Relaxed surfaces of Zn2Sn2As3N (C2)

Miller indices refer to the conventional cell with roughly a = 12.5 Å, b = 5.7 Å, c = 5.6 Å, beta = 116.3°. A slab's termination, or an adsorbate's site, needn't be the most stable one. Unless it was free, the lattice is the bulk crystal's, which may come from another functional.

A (31-1) slab with N added as an adsorbate (9 As, 4 N, 6 Sn and 6 Zn atoms), relaxed in RPBE with the first 13 atoms held:
25
Lattice="6.9814 0 0 -0.0075 8.0975 0 0 0 22.0211" pbc="T T F"
Sn 5.518 5.496 5.661
Sn 2.175 7.758 5.893
Zn 2.237 3.14 6.662
Zn 5.22 1.321 6.815
As 6.701 3.312 6.8
N 3.202 1.371 7.049
As 3.147 5.395 7.011
As 6.704 7.486 7.116
Sn 3.094 1.226 9.168
Sn 6.606 3.464 9.451
Zn 6.7 6.912 9.514
Zn 2.644 5.274 9.587
As 4.244 7.133 10.107
As 4.11 3.392 10.248
N 0.647 5.221 10.229
As 0.775 1.3 10.555
Sn 0.536 4.972 12.416
Zn 3.764 3.322 12.68
As 1.405 2.39 12.76
Sn 4.292 7.325 12.846
Zn 6.941 0.268 13.324
As 5.201 4.951 13.795
As 1.79 6.783 13.943
N 5.703 1.23 17.087
N 5.225 1.313 18.081

A (001) slab (12 As, 4 N, 8 Sn and 8 Zn atoms), relaxed in RPBE with the first 14 atoms held:
32
Lattice="5.7551 0 0 0 12.5988 0 0 0 24.5033" pbc="T T F"
Sn 2.457 2.996 10.239
Sn 5.334 9.295 10.239
As 1.195 5.138 11.139
As 4.073 11.437 11.139
Zn 0.003 0.69 11.274
Zn 2.88 6.989 11.274
As 4.181 2.514 12.252
As 1.304 8.813 12.252
Zn 0.003 4.338 13.23
Zn 2.88 10.637 13.23
As 4.073 6.189 13.364
As 1.195 12.488 13.364
Sn 2.457 2.032 14.264
Sn 5.334 8.331 14.264
As 3.821 1.099 7.084
As 3.502 3.53 7.889
As 1.06 10.038 8.017
Zn 5.657 1.47 8.474
Zn 2.724 8.49 8.746
Sn 5.47 5.845 8.852
Sn 2.529 12.193 9.049
N 4.106 7.568 9.716
N 1.262 1.217 9.813
N 4.139 10.11 14.691
N 1.229 3.759 14.787
Sn 5.406 11.733 15.455
Sn 2.592 5.482 15.651
Zn 5.602 2.837 15.757
Zn 2.779 9.857 16.029
As 3.938 1.289 16.486
As 0.625 7.797 16.615
As 0.943 10.228 17.419

A (001) slab with N added as an adsorbate (12 As, 5 N, 8 Sn and 8 Zn atoms), relaxed in RPBE with the first 21 atoms held:
33
Lattice="5.7551 0 0 0 12.5988 0 0 0 24.5033" pbc="T T F"
As 3.821 1.099 5.834
As 3.502 3.53 6.639
As 1.06 10.038 6.767
Zn 5.657 1.47 7.224
Zn 2.724 8.49 7.496
Sn 5.47 5.845 7.602
Sn 2.529 12.193 7.799
N 4.106 7.568 8.466
N 1.262 1.217 8.563
Sn 2.457 2.996 8.989
Sn 5.334 9.295 8.989
As 1.195 5.138 9.889
As 4.073 11.437 9.889
Zn 0.003 0.69 10.024
Zn 2.88 6.989 10.024
As 4.181 2.514 11.002
As 1.304 8.813 11.002
Zn 0.003 4.338 11.98
Zn 2.88 10.637 11.98
As 4.073 6.189 12.114
As 1.195 12.488 12.114
Sn 2.551 1.967 13.014
Sn 5.43 8.255 13.011
N 1.28 3.697 13.477
N 4.14 10.02 13.48
Sn 5.25 11.838 14.142
Sn 2.705 5.217 14.385
Zn 5.635 2.863 14.488
Zn 2.778 9.126 14.497
As 1.078 7.638 15.245
As 3.925 1.413 15.268
N 0.685 11.248 15.764
As 0.793 9.863 16.773

A (001) slab (12 As, 4 N, 8 Sn and 8 Zn atoms), relaxed in RPBE with the first 21 atoms held:
32
Lattice="5.7551 0 0 0 12.5988 0 0 0 24.5033" pbc="T T F"
As 3.821 1.099 5.834
As 3.502 3.53 6.639
As 1.06 10.038 6.767
Zn 5.657 1.47 7.224
Zn 2.724 8.49 7.496
Sn 5.47 5.845 7.602
Sn 2.529 12.193 7.799
N 4.106 7.568 8.466
N 1.262 1.217 8.563
Sn 2.457 2.996 8.989
Sn 5.334 9.295 8.989
As 1.195 5.138 9.889
As 4.073 11.437 9.889
Zn 0.003 0.69 10.024
Zn 2.88 6.989 10.024
As 4.181 2.514 11.002
As 1.304 8.813 11.002
Zn 0.003 4.338 11.98
Zn 2.88 10.637 11.98
As 4.073 6.189 12.114
As 1.195 12.488 12.114
Sn 2.584 1.961 13.038
Sn 5.388 8.242 13.019
N 4.181 10.053 13.41
N 1.293 3.702 13.507
Sn 5.454 11.656 14.197
Sn 2.614 5.417 14.403
Zn 5.693 2.763 14.488
Zn 2.841 9.824 14.764
As 4.028 1.229 15.259
As 0.623 7.708 15.384
As 0.996 10.132 16.154

A (110) slab (9 As, 3 N, 6 Sn and 6 Zn atoms), relaxed in r2SCAN+rVV10 with the first 8 atoms held:
24
Lattice="5.5524 0 0 -2.7402 6.1791 0 0 0 28.4341" pbc="T T F"
Zn 3.912 3.578 12.132
As -0.179 5.535 12.454
Zn 1.64 1.492 13.192
N 2.776 3.079 13.733
Sn 1.55 4.77 14.209
As 0.179 0.6 14.963
Sn 4.003 2.468 15.379
As 0 4.385 16.302
As 0.163 2.98 6.989
Zn 4.048 1.54 7.742
Zn -0.702 4.897 8.319
N 2.792 0.539 8.772
Sn 1.425 2.232 9.169
As 3.007 4.218 9.849
Sn 1.325 6.1 10.468
As 0.014 1.869 11.334
Zn -1.635 6.133 17.123
As 2.614 1.889 17.442
Zn 1.546 3.919 18.3
N 2.69 5.557 18.605
Sn 4.407 1.132 19.229
Sn -1.392 4.847 20.004
As 0.704 2.655 20.368
As 2.388 0.919 20.999

A (11-2) slab (15 As, 5 N, 10 Sn and 10 Zn atoms), relaxed in r2SCAN+rVV10 with the first 15 atoms held:
40
Lattice="6.7594 0 0 0.1303 10.43 0 0 0 26.2556" pbc="T T F"
As 0.692 8.636 11.099
Sn 6.256 4.403 11.161
As 1.906 5.04 11.828
Sn 0.838 0.664 11.998
N 2.881 1.246 12.278
As 4.009 7.926 12.704
Zn 1.682 7.226 12.941
Zn 2.885 3.138 13.002
As 5.132 4.155 13.528
Sn 4.067 10.353 13.59
As 6.346 0.56 14.257
Sn 5.408 6.613 14.428
N 0.691 7.195 14.707
As 1.689 3.445 15.133
Zn 6.122 2.746 15.37
Sn 5.512 0.129 7.053
As 1.776 6.488 7.581
N 0.799 10.387 7.761
As 3.374 2.693 8.445
Zn 1.251 1.645 8.499
Zn 6.517 6.077 8.663
Sn 1.811 8.889 8.712
As 4.264 9.525 9.173
Sn 3.123 5.073 9.462
N 5.143 5.794 9.936
As 6.209 2.009 10.231
Zn 3.8 1.26 10.432
Zn 5.172 7.776 10.561
Zn 0.628 9.081 15.58
As 2.908 10.153 15.959
Sn 1.681 5.857 16.074
As 4.147 6.531 16.757
Sn 3.023 2.188 16.914
N 5.067 2.713 17.132
Zn 4.579 8.911 17.132
Zn 5.409 4.612 17.55
Sn 6.476 1.418 18.005
As 6.683 9.314 18.098
As 0.742 5.26 18.541
As 1.563 2.995 19.054

A (31-1) slab (12 As, 4 N, 8 Sn and 8 Zn atoms), relaxed in r2SCAN+rVV10 with the first 16 atoms held:
32
Lattice="6.789 0 0 0.0094 7.8858 0 0 0 25.0403" pbc="T T F"
Sn 3.015 1.187 10.339
Sn 6.424 3.373 10.615
Zn 2.582 5.131 10.74
Zn 6.53 6.735 10.681
As 4.144 6.933 11.259
As 0.627 1.079 11.443
N 0.666 5.081 11.396
As 3.999 3.267 11.502
Sn 0.715 5.099 13.538
Sn 4.124 7.285 13.814
Zn 0.272 1.158 13.939
Zn 4.221 2.761 13.88
As 1.835 2.959 14.458
N 5.145 1.107 14.596
As 5.116 4.992 14.642
As 1.699 7.179 14.701
Sn 2.14 7.678 6.983
Sn 5.366 5.403 7.138
Zn 2.2 3.119 7.909
Zn 5.032 1.324 8.015
As 6.536 3.219 7.992
As 2.992 5.366 8.231
N 3.08 1.379 8.259
As 6.583 7.383 8.3
Sn 4.988 0.695 16.719
As 5.914 6.037 16.825
Zn 1.735 6.164 16.996
Sn 1.499 2.859 17.109
N 2.53 4.542 17.574
Zn 4.382 4.287 17.655
As 2.597 0.532 17.758
As 5.955 2.528 18.252

A (100) slab (18 As, 6 N, 12 Sn and 12 Zn atoms), relaxed in r2SCAN+rVV10:
48
Lattice="5.5997 0 0 0 11.1047 0 0 0 30.8327" pbc="T T F"
As 1.768 0.482 7.082
As 3.406 2.371 7.111
Sn 4.613 6.916 8.548
Sn 5.284 1.282 8.578
Zn 2.981 3.921 8.945
Zn 2.595 10.269 8.896
As 1.276 8.214 9.622
N 3.936 5.425 9.9
N 4.134 11.069 9.9
As 1.169 2.826 10.092
Zn 2.689 6.666 11.016
Zn 2.919 1.127 11.076
Sn 5.297 9.796 11.119
Sn 5.149 4.403 11.317
As 1.239 0.168 12.592
As 4.003 8.097 12.597
As 3.996 2.586 12.722
As 1.193 5.789 12.718
Sn 2.448 9.556 14.092
Zn 0.047 1.602 14.23
Sn 2.391 3.999 14.154
Zn 5.583 7.247 14.263
As 4.13 0 15.416
N 1.223 2.738 15.431
As 4.1 5.552 15.416
N 1.223 8.366 15.401
Zn 5.583 3.858 16.57
Zn 0.047 9.503 16.603
Sn 2.448 1.549 16.74
Sn 2.391 7.106 16.679
As 1.193 5.316 18.114
As 3.996 8.518 18.11
As 4.003 3.008 18.236
As 1.239 10.937 18.24
Sn 5.149 6.702 19.515
Sn 5.297 1.309 19.714
Zn 2.689 4.439 19.817
Zn 2.919 9.978 19.756
As 1.169 8.279 20.741
N 4.134 0.036 20.933
N 3.936 5.68 20.933
As 1.276 2.891 21.211
Zn 2.595 0.836 21.936
Zn 2.981 7.184 21.888
Sn 4.613 4.188 22.285
Sn 5.284 9.822 22.255
As 3.406 8.733 23.722
As 1.768 10.623 23.75

A (51-2) slab (15 As, 5 N, 10 Sn and 10 Zn atoms), relaxed in r2SCAN+rVV10 with the first 15 atoms held:
40
Lattice="6.789 0 0 2.3187 12.2832 0 0 0 24.5302" pbc="T T F"
Zn 4.891 10.034 10.608
As 6.308 8.035 10.859
Zn 8.839 11.597 10.968
Sn 3.015 1.66 11.248
N 2.975 9.813 11.229
As 6.454 11.637 11.579
Sn 6.424 3.698 12.084
As 0.627 1.268 12.286
Zn 2.582 5.364 12.662
As 3.999 3.366 12.912
Zn 6.53 6.927 13.022
N 7.455 5.144 13.283
Sn 3.024 9.273 13.301
As 4.144 6.968 13.633
Sn 6.434 11.312 14.137
Sn 7.883 10.316 7.524
Sn 2.02 0.938 7.61
As 3.766 8.738 7.584
As 5.168 10.564 8.209
As 6.394 0.297 8.706
Zn 4.905 2.213 8.922
Sn 5.191 6.523 9.088
N 2.952 2.194 9.183
Zn 2.007 3.932 9.219
As 6.377 4.099 9.388
Sn 1.996 8.44 9.907
As 2.897 5.956 10.22
As 7.463 8.86 14.366
As 1.589 1.99 14.698
As 3.963 10.963 15.028
Zn 4.172 2.154 15.069
Sn 7.396 4.362 15.276
N 4.885 0.399 15.365
Zn 6.722 0.45 15.352
Sn 4.096 6.212 16.191
Zn 4.593 9.204 16.38
As 5.156 3.871 16.51
Zn 7.035 7.55 16.493
N 5.23 7.67 17.105
As 1.719 5.792 17.158

A (201) slab (12 As, 4 N, 8 Sn and 8 Zn atoms), relaxed in r2SCAN+rVV10 with the first 13 atoms held:
32
Lattice="5.5997 0 0 -2.7998 9.9553 0 0 0 28.2997" pbc="T T F"
As 1.169 0.27 11.943
Sn -0.413 7.968 12.217
N -1.603 6.232 12.614
Sn -0.413 4.496 13.011
As 3.969 2.239 13.284
Zn -0.005 0.603 14.082
As 1.279 8.545 14.15
Zn 2.795 6.531 14.217
As 1.169 4.895 15.015
Sn 2.387 2.638 15.289
N 1.197 0.902 15.686
Sn -0.413 9.121 16.083
As -1.631 6.864 16.357
As 0.481 0.781 7.643
Zn 2.447 1.158 8.701
Sn -0.544 3.122 8.802
N 3.847 1.642 9.845
As 1.039 7.534 10.029
Sn 2.291 9.873 9.955
As 1.154 3.995 10.937
Zn 2.635 2.099 11.321
Zn 2.522 6.062 11.278
Zn -0.258 1.046 17.04
Zn -0.098 5.122 17.025
As 4.016 3.155 17.311
Sn 2.308 7.273 18.345
As 1.01 9.575 18.277
N 1.149 5.505 18.529
Sn 2.118 3.699 19.244
Zn -0.264 5.893 19.712
As 3.545 7.173 20.715
As 3.659 4.789 21.127

A (021) slab (15 As, 5 N, 10 Sn and 10 Zn atoms), relaxed in r2SCAN+rVV10 with the first 13 atoms held:
40
Lattice="6.789 0 0 -0.1204 10.3408 0 0 0 26.0521" pbc="T T F"
As 6.171 3.341 11.163
Sn 4.863 7.682 11.165
As 0.499 6.898 11.594
Zn 6.526 0.996 12.019
N 1.653 0.405 12.311
Zn 0.278 4.88 12.949
As 2.663 4.269 12.98
Sn 1.484 8.752 13.092
Sn 2.683 1.766 13.605
As 3.871 7.767 13.602
As 5.109 0.982 14.033
Zn 4.226 5.422 14.459
N 6.142 4.831 14.75
As 0.443 5.818 7.512
N 6.281 1.824 7.702
Zn 4.463 2.01 7.948
Sn 6.598 10.286 8.429
As 2.12 9.263 8.474
Zn 5.222 6.178 8.6
Sn 0.318 3.509 8.667
As 2.637 2.525 9.228
Zn 1.79 6.942 9.411
N 3.805 6.294 9.878
As 4.87 10.131 10.383
Zn 2.486 0.359 10.497
Sn 3.794 4.309 10.704
As 0.32 8.65 15.346
Zn 4.707 9.258 15.355
Sn 6.101 2.866 15.585
As 1.654 1.754 16.006
Sn 0.36 6.179 16.118
As 2.896 5.646 16.532
Zn 1.783 9.752 16.947
Zn 3.095 3.35 17.091
N 3.724 9.326 17.096
Sn 5.305 0.152 18.019
As 5.214 2.79 18.074
Sn 3.571 7.514 18.396
As 6.214 6.746 18.563
As 0.297 9.007 18.961

A (001) slab (18 As, 6 N, 12 Sn and 12 Zn atoms), relaxed in r2SCAN+rVV10:
48
Lattice="5.5997 0 0 0 12.3046 0 0 0 29.1938" pbc="T T F"
As 3.762 0.919 7.081
As 3.567 3.376 7.835
As 1.092 9.813 7.966
Zn 5.41 1.627 8.575
Sn 5.299 5.847 8.653
Zn 2.757 8.379 8.769
Sn 2.396 11.974 8.995
N 4.092 7.434 9.706
N 1.205 1.252 9.821
Sn 2.424 2.996 10.122
Sn 5.371 9.133 10.18
As 1.068 5.066 10.838
As 3.962 11.161 10.963
Zn 2.85 6.74 11.181
Zn 5.577 0.652 11.318
As 4.113 2.516 12.092
As 1.362 8.58 12.171
Zn 0.083 4.26 12.995
Zn 2.862 10.379 13.047
As 4.022 6.043 13.193
As 1.235 12.19 13.234
Sn 2.439 2.026 14.038
Sn 5.209 8.159 14.08
N 1.237 3.711 14.574
N 4.037 9.86 14.62
Sn 2.41 5.412 15.114
Sn 5.239 11.545 15.156
As 4.035 1.381 15.96
As 1.222 7.528 16.001
Zn 0.062 3.192 16.147
Zn 2.883 9.311 16.199
As 4.162 4.991 17.023
As 1.313 11.055 17.102
Zn 2.777 0.615 17.876
Zn 0.05 6.831 18.013
As 1.162 2.41 18.231
As 3.868 8.505 18.356
Sn 2.572 4.439 19.014
Sn 5.224 10.575 19.071
N 4.005 0.015 19.373
N 1.292 6.137 19.487
Sn 5.196 1.597 20.199
Zn 5.557 5.193 20.425
Sn 2.499 7.724 20.54
Zn 2.61 11.944 20.619
As 3.892 3.758 21.227
As 0.767 10.195 21.359
As 0.963 0.347 22.113

A (310) slab (12 As, 4 N, 8 Sn and 8 Zn atoms), relaxed in r2SCAN+rVV10 with the first 12 atoms held:
32
Lattice="5.5524 0 0 -2.7402 10.0446 0 0 0 26.2189" pbc="T T F"
Zn 1.64 4.037 10.958
As 2.561 1.816 11.379
Zn -1.64 10.003 12.071
As 0 8.093 12.218
Sn -1.55 5.971 12.37
As 0.179 4.142 12.937
Sn 4.29 2.025 13.282
N -0.036 0.321 13.709
Zn 1.64 8.719 14.028
As 2.561 6.499 14.45
Zn 1.1 4.641 15.142
As 2.74 2.731 15.289
Sn 2.115 2.81 7.242
N 2.774 1.023 7.942
As 0.099 7.006 7.961
Zn -0.631 9.298 8.271
As 0.018 3.501 8.993
Zn -1.368 5.557 9.225
Sn 4.197 1.331 9.406
As -2.525 9.401 9.881
Sn 1.465 7.355 10.118
N 2.771 5.699 10.649
Sn 1.165 0.663 15.493
As 0.182 8.818 16.085
Sn -1.273 6.625 16.416
N -0.141 4.854 16.754
Zn 4.315 3.184 16.98
As -0.003 1.309 17.837
Zn 1.846 9 17.862
Sn 1.316 4.854 18.271
As 2.911 6.94 18.677
As 1.845 2.473 19.013

A (111) slab (12 As, 4 N, 8 Sn and 8 Zn atoms), relaxed in r2SCAN+rVV10 with the first 16 atoms held:
32
Lattice="6.7594 0 0 -0.0686 7.8855 0 0 0 25.2292" pbc="T T F"
As 2.658 6.886 10.353
N 6.191 1.092 10.475
As 6.191 4.977 10.522
As 2.874 3.222 10.565
Sn 1.475 1.128 11.119
Zn 5.201 2.736 11.121
Sn 5.066 7.259 11.197
Zn 1.678 5.074 11.663
As 4.977 2.93 13.566
As 1.751 1.02 13.735
N 1.683 5.021 13.688
As 5.125 7.151 13.778
Sn 3.725 5.057 14.333
Zn 0.692 6.666 14.334
Sn 0.626 3.303 14.41
Zn 3.998 1.118 14.876
As 0.16 2.139 6.781
N 3.518 4.269 7.261
Sn 5.511 4.199 7.418
Zn 2.537 5.832 7.805
As 3.592 0.21 7.982
Sn 2.445 2.64 8.018
As 0.139 6.161 8.348
Zn 5.964 0.699 8.507
As 0.559 7.304 16.73
N 3.928 1.156 16.818
As 3.859 5.104 16.939
As 0.607 3.163 17.028
Zn 2.999 2.83 17.087
Zn 6.244 5.254 17.132
Sn 5.789 1.17 17.938
Sn 2.878 7.46 18.017

A (42-1) slab (15 As, 5 N, 10 Sn and 10 Zn atoms), relaxed in r2SCAN+rVV10 with the first 14 atoms held:
40
Lattice="6.789 0 0 -2.2906 12.2239 0 0 0 24.7511" pbc="T T F"
As -0.61 4.557 10.904
Zn 1.911 0.077 11.267
As 2.807 2.429 11.42
Zn 2.461 10.769 11.744
As 6.315 0.42 11.774
Sn -0.485 9.039 12.084
Sn 2.894 6.857 12.39
N 0.546 10.892 12.391
As 3.879 9.17 12.968
Zn -0.389 4.69 13.331
As 0.507 7.042 13.484
Zn 2.452 3.158 13.808
As 4.015 5.033 13.838
Sn 6.294 1.428 14.148
As 1.725 3.91 7.391
Sn 1.962 11.99 7.607
Zn 3.724 2.76 7.745
Sn -1.65 9.933 7.945
Zn 0.418 1.852 8.043
N 5.204 1.747 8.377
As -0.498 12.178 8.785
As 2.866 10.127 9.353
Zn 1.94 7.902 9.511
As -0.48 8.168 9.593
Sn 1.832 4.418 9.933
Zn 4.785 6.366 10.026
N 2.835 6.296 10.313
Sn 5.168 2.223 10.427
N 0.543 3.276 14.406
Sn 0.425 11.173 14.555
As 3.892 1.691 15.187
As 1.298 8.69 15.315
Zn 3.971 8.943 15.421
As -1.898 11.617 15.652
Sn 3.649 5.797 16.295
Sn 0.135 3.863 16.377
Zn -0.309 7.388 16.575
N 4.626 7.549 16.593
As 4.528 3.188 17.138
As 1.309 5.749 17.573

A (310) slab (24 As, 8 N, 16 Sn and 16 Zn atoms), relaxed in r2SCAN+rVV10 with the first 22 atoms held:
64
Lattice="10.4117 0 0 2.9226 10.7133 0 0 0 26.5633" pbc="T T F"
Zn 4.924 2.712 11.302
Zn 6.385 8.069 11.302
As 2.539 2.408 11.723
As 4 7.764 11.723
Zn 11.543 4.306 12.415
Zn 13.005 9.663 12.415
As 9.269 3.227 12.563
As 10.73 8.583 12.563
Sn 7.629 5.28 12.715
Sn 9.091 10.637 12.715
As 5.41 4.094 13.282
As 6.872 9.451 13.282
Sn 2.286 0.685 13.626
Sn 3.747 6.042 13.626
N 1.781 5.307 14.053
N 3.242 10.664 14.053
Zn 9.442 1.48 14.373
Zn 10.903 6.836 14.373
As 7.057 1.175 14.794
As 8.518 6.532 14.794
Zn 5.649 3.074 15.486
Zn 7.11 8.431 15.486
Sn 2.975 3.219 7.099
As 5.994 5.7 7.538
Sn 5.009 8.118 7.886
N 1.431 2.41 8.123
As 7.992 3.343 8.343
N 3.047 7.849 8.294
As 9.599 8.769 8.262
Zn 10.369 3.564 8.574
Zn 11.975 9.01 8.623
As 4.528 4.364 9.09
As 6.273 9.904 9.369
Zn 7.395 5.454 9.468
Zn 8.727 10.601 9.524
Sn 1.572 1.096 9.688
Sn 2.967 6.382 9.741
As 9.729 0.004 10.25
As 11.105 5.307 10.208
Sn 8.145 2.02 10.527
Sn 9.654 7.432 10.482
N 6.202 1.18 10.975
N 7.73 6.588 11.024
As 3.378 2.076 15.571
As 4.848 7.363 15.589
Sn 3.244 9.404 15.838
Sn 1.757 4.113 15.912
As 9.904 2.86 16.39
As 11.343 8.29 16.362
Sn 8.153 4.832 16.721
Sn 9.674 10.265 16.795
Zn 3.373 0.231 17.065
N 6.15 4.219 17.055
N 7.676 9.549 17.051
Zn 4.68 5.656 17.288
Zn 11.247 6.582 18.082
As 4.233 10.405 18.144
Zn 9.655 1.184 18.161
As 2.58 4.913 18.233
Sn 7.263 8.147 18.582
As 8.913 6.111 18.924
As 7.405 0.821 18.97
Sn 6.122 3.274 18.981
As 4.833 8.311 19.312
